Relaxed structures: P42/mmc PtS(101) on R-3m CdCl2(0001)

4 cells of PtS(101) on 7 of CdCl2(0001), with [010] along [10-10]; the film is strained by −4.3% and −4.5% in the plane and +5.4% along its normal. The learned potential PET-MAD placed the film on the substrate, for up to three pairs of terminations. DFT then relaxed up to 6 Å on each side of the interface, with the rest of the substrate held and the rest of the film rigid, and the same atoms of each slab alone.

The interface (28 Cd, 56 Cl, 64 Pt and 64 S atoms), relaxed in r2SCAN+rVV10:
212
Lattice="0 6.6513 0 -13.4405 -3.3256 0 0 0 60.48" pbc="T T F"
Cl -11.523 -2.219 6.597
Cl -9.603 1.107 6.597
Cl -5.763 1.107 6.597
Cl -1.923 1.107 6.597
Cl -7.683 4.432 6.597
Cl -3.843 4.432 6.597
Cl -0.003 4.432 6.597
Cd -11.522 -0.001 8.04
Cd -7.682 -0.001 8.04
Cd -3.842 -0.001 8.04
Cd -0.002 -0.001 8.04
Cd -9.602 3.325 8.04
Cd -5.762 3.325 8.04
Cd -1.922 3.325 8.04
Cl -9.603 -1.109 9.476
Cl -5.763 -1.109 9.476
Cl -11.523 2.217 9.476
Cl -7.683 2.217 9.476
Cl -3.843 2.217 9.476
Cl -0.003 2.217 9.476
Cl -1.923 5.542 9.476
Cl -11.52 0 12.438
Cl -7.68 0 12.438
Cl -3.84 0 12.438
Cl 0 0 12.438
Cl -9.6 3.326 12.438
Cl -5.76 3.326 12.438
Cl -1.92 3.326 12.438
Cd -9.6 -1.109 13.877
Cd -5.76 -1.109 13.877
Cd -11.52 2.217 13.877
Cd -7.68 2.217 13.877
Cd -3.84 2.217 13.877
Cd 0 2.217 13.877
Cd -1.92 5.543 13.877
Cl -11.52 -2.217 15.316
Cl -9.6 1.109 15.316
Cl -5.76 1.109 15.316
Cl -1.92 1.109 15.316
Cl -7.68 4.434 15.316
Cl -3.84 4.434 15.316
Cl 0 4.434 15.316
Cl -9.6 -1.109 18.23
Cl -5.76 -1.109 18.23
Cl -11.52 2.217 18.23
Cl -7.68 2.217 18.23
Cl -3.84 2.217 18.23
Cl 0 2.217 18.23
Cl -1.92 5.543 18.23
Cd -11.52 -2.217 19.669
Cd -9.6 1.109 19.669
Cd -5.76 1.109 19.669
Cd -1.92 1.109 19.669
Cd -7.68 4.434 19.669
Cd -3.84 4.434 19.669
Cd 0 4.434 19.669
Cl -11.52 0 21.108
Cl -7.68 0 21.108
Cl -3.84 0 21.108
Cl 0 0 21.108
Cl -9.6 3.326 21.108
Cl -5.76 3.326 21.108
Cl -1.92 3.326 21.108
Cl -11.512 -2.216 24.078
Cl -9.605 1.087 24.067
Cl -5.76 1.124 24.076
Cl -1.928 1.089 24.07
Cl -7.69 4.431 24.075
Cl -3.834 4.422 24.066
Cl -0.005 4.451 24.078
Cd -11.51 -0.001 25.509
Cd -7.69 -0.008 25.502
Cd -3.829 0.005 25.497
Cd -9.607 3.33 25.494
Cd -5.758 3.311 25.518
Cd -1.939 3.328 25.488
Cd -0.003 6.633 25.523
Cl -5.74 -1.114 26.883
Cl -11.499 2.21 26.943
Cl -7.714 2.207 26.927
Cl -0.019 2.214 26.873
Cl -9.595 -1.112 26.997
Cl -3.831 2.213 26.98
Cl -1.938 5.534 26.985
S -13.13 -2.792 29.804
S -6.409 0.539 29.806
S -13.13 0.55 29.805
S -6.409 3.871 29.806
Pt -11.896 -1.121 30.786
Pt -5.169 -1.121 30.794
Pt -8.435 0.533 30.772
Pt -1.714 0.533 30.771
Pt -11.886 2.205 30.795
Pt -5.171 2.205 30.788
Pt -8.435 3.876 30.771
Pt -1.714 3.876 30.771
S -10.583 0.537 31.629
S -3.862 0.544 31.628
S -10.583 3.872 31.629
S -3.862 3.866 31.628
S -7.896 0.542 32.942
S -1.175 0.542 32.942
S -7.896 3.866 32.942
S -1.175 3.866 32.942
Pt -13.324 -1.122 33.795
Pt -6.604 -1.122 33.794
Pt -13.323 2.204 33.794
Pt -6.604 2.204 33.795
Pt -9.977 0.537 33.866
Pt -3.257 0.543 33.866
Pt -9.977 3.871 33.866
Pt -3.257 3.865 33.866
S -12.079 -2.785 34.776
S -12.079 0.541 34.776
S -5.359 0.541 34.776
S -5.359 3.867 34.776
S -9.405 0.539 36.118
S -2.685 0.539 36.118
S -9.405 3.865 36.118
S -2.685 3.865 36.118
Pt -11.513 -2.785 37.036
Pt -8.153 -1.126 37.035
Pt -11.513 0.54 37.036
Pt -4.793 0.54 37.036
Pt -8.153 2.2 37.035
Pt -1.433 2.2 37.035
Pt -4.793 3.866 37.036
Pt -1.433 5.526 37.035
S -6.902 0.538 37.953
S -0.182 0.538 37.953
S -6.902 3.864 37.953
S -0.182 3.864 37.953
S -11.044 0.539 39.304
S -4.324 0.539 39.304
S -11.044 3.865 39.304
S -4.324 3.865 39.304
Pt -13.152 -2.785 40.222
Pt -9.792 -1.126 40.221
Pt -13.152 0.54 40.222
Pt -6.432 0.54 40.222
Pt -9.792 2.2 40.221
Pt -3.071 2.2 40.221
Pt -6.432 3.866 40.222
Pt -3.071 5.526 40.221
S -8.541 0.538 41.139
S -1.821 0.538 41.139
S -8.541 3.864 41.139
S -1.821 3.864 41.139
S -12.683 -2.786 42.49
S -12.683 0.539 42.49
S -5.963 0.539 42.49
S -5.963 3.865 42.49
Pt -11.431 -1.126 43.407
Pt -4.71 -1.126 43.407
Pt -8.07 0.54 43.408
Pt -1.35 0.54 43.408
Pt -11.431 2.2 43.407
Pt -4.71 2.2 43.407
Pt -8.07 3.866 43.408
Pt -1.35 3.866 43.408
S -10.18 0.538 44.325
S -3.46 0.538 44.325
S -10.18 3.864 44.325
S -3.46 3.864 44.325
S -7.602 0.539 45.676
S -0.881 0.539 45.676
S -7.602 3.865 45.676
S -0.881 3.865 45.676
Pt -13.069 -1.126 46.593
Pt -6.349 -1.126 46.593
Pt -9.71 0.54 46.594
Pt -2.989 0.54 46.594
Pt -13.069 2.2 46.593
Pt -6.349 2.2 46.593
Pt -9.71 3.866 46.594
Pt -2.989 3.866 46.594
S -11.819 -2.788 47.511
S -11.819 0.538 47.511
S -5.098 0.538 47.511
S -5.098 3.864 47.511
S -9.139 0.543 48.833
S -2.419 0.543 48.833
S -9.139 3.869 48.833
S -2.419 3.869 48.833
Pt -7.887 -1.121 49.78
Pt -11.231 0.543 49.751
Pt -4.511 0.543 49.751
Pt -7.887 2.205 49.78
Pt -1.167 2.205 49.78
Pt -11.231 3.868 49.751
Pt -4.511 3.868 49.751
Pt -1.167 5.531 49.78
S -13.325 -2.784 50.669
S -13.325 0.542 50.669
S -6.605 0.542 50.669
S -6.605 3.868 50.669
S -10.629 0.547 51.997
S -3.909 0.547 51.997
S -10.629 3.872 51.997
S -3.909 3.872 51.997
Pt -12.772 -2.777 52.862
Pt -9.328 -1.117 52.877
Pt -12.772 0.549 52.862
Pt -6.052 0.549 52.862
Pt -9.328 2.208 52.877
Pt -2.607 2.208 52.877
Pt -6.052 3.874 52.862
Pt -2.607 5.534 52.877
S -8.08 0.545 53.868
S -1.36 0.545 53.868
S -8.08 3.87 53.868
S -1.36 3.87 53.868

The strained slab of P42/mmc PtS(101) alone (64 Pt and 64 S atoms), relaxed in r2SCAN+rVV10:
128
Lattice="0 6.6513 0 -13.4405 -3.3256 0 0 0 38.4" pbc="T T F"
S -13.116 -2.789 7.168
S -13.116 0.537 7.168
S -6.394 0.535 7.169
S -6.394 3.864 7.168
Pt -11.88 -1.126 8.168
Pt -5.152 -1.126 8.162
Pt -8.413 0.528 8.159
Pt -1.693 0.527 8.159
Pt -11.87 2.2 8.156
Pt -5.155 2.2 8.161
Pt -8.413 3.871 8.159
Pt -1.693 3.872 8.158
S -10.569 0.535 9.009
S -3.849 0.538 9.009
S -10.569 3.864 9.009
S -3.848 3.861 9.009
S -7.884 0.539 10.331
S -1.164 0.537 10.33
S -7.884 3.861 10.331
S -1.164 3.862 10.331
Pt -13.312 -1.126 11.182
Pt -6.596 -1.126 11.186
Pt -9.967 0.538 11.25
Pt -3.247 0.538 11.25
Pt -13.317 2.2 11.187
Pt -6.592 2.2 11.184
Pt -9.967 3.861 11.25
Pt -3.247 3.861 11.25
S -12.068 -2.79 12.161
S -12.068 0.538 12.161
S -5.348 0.536 12.161
S -5.348 3.864 12.161
S -9.394 0.535 13.502
S -2.674 0.535 13.502
S -9.394 3.861 13.502
S -2.674 3.861 13.502
Pt -11.502 -2.789 14.42
Pt -8.142 -1.13 14.419
Pt -11.502 0.536 14.42
Pt -4.782 0.536 14.42
Pt -8.142 2.196 14.419
Pt -1.422 2.196 14.419
Pt -4.782 3.862 14.42
Pt -1.422 5.522 14.419
S -6.891 0.534 15.337
S -0.171 0.534 15.337
S -6.891 3.86 15.337
S -0.171 3.86 15.337
S -11.033 0.535 16.688
S -4.313 0.535 16.688
S -11.033 3.861 16.688
S -4.313 3.861 16.688
Pt -13.141 -2.789 17.606
Pt -9.781 -1.13 17.605
Pt -13.141 0.536 17.606
Pt -6.421 0.536 17.606
Pt -9.781 2.196 17.605
Pt -3.061 2.196 17.605
Pt -6.421 3.862 17.606
Pt -3.061 5.522 17.605
S -8.53 0.534 18.523
S -1.81 0.534 18.523
S -8.53 3.86 18.523
S -1.81 3.86 18.523
S -12.672 -2.79 19.874
S -12.672 0.535 19.874
S -5.952 0.535 19.874
S -5.952 3.861 19.874
Pt -11.42 -1.13 20.791
Pt -4.7 -1.13 20.791
Pt -8.06 0.536 20.792
Pt -1.339 0.536 20.792
Pt -11.42 2.196 20.791
Pt -4.7 2.196 20.791
Pt -8.06 3.862 20.792
Pt -1.339 3.862 20.792
S -10.169 0.534 21.709
S -3.449 0.534 21.709
S -10.169 3.86 21.709
S -3.449 3.86 21.709
S -7.591 0.535 23.06
S -0.871 0.535 23.06
S -7.591 3.861 23.06
S -0.871 3.861 23.06
Pt -13.059 -1.13 23.977
Pt -6.338 -1.13 23.977
Pt -9.699 0.536 23.978
Pt -2.978 0.536 23.978
Pt -13.059 2.196 23.977
Pt -6.338 2.196 23.977
Pt -9.699 3.862 23.978
Pt -2.978 3.862 23.978
S -11.808 -2.791 24.895
S -11.808 0.534 24.895
S -5.088 0.534 24.895
S -5.088 3.86 24.895
S -9.128 0.539 26.217
S -2.408 0.539 26.217
S -9.128 3.865 26.217
S -2.408 3.865 26.217
Pt -11.22 0.539 27.135
Pt -4.5 0.539 27.135
Pt -11.22 3.864 27.135
Pt -4.5 3.864 27.135
Pt -7.876 -1.125 27.164
Pt -7.876 2.201 27.164
Pt -1.156 2.201 27.164
Pt -1.156 5.527 27.164
S -13.315 -2.788 28.053
S -13.315 0.538 28.053
S -6.595 0.538 28.053
S -6.595 3.864 28.053
S -10.619 0.543 29.381
S -3.898 0.543 29.381
S -10.619 3.868 29.381
S -3.898 3.868 29.381
Pt -12.761 -2.781 30.245
Pt -12.761 0.545 30.245
Pt -6.041 0.545 30.245
Pt -6.041 3.87 30.245
Pt -9.317 -1.121 30.261
Pt -9.317 2.205 30.261
Pt -2.596 2.205 30.261
Pt -2.596 5.53 30.261
S -8.069 0.541 31.251
S -1.349 0.541 31.251
S -8.069 3.867 31.251
S -1.349 3.867 31.251
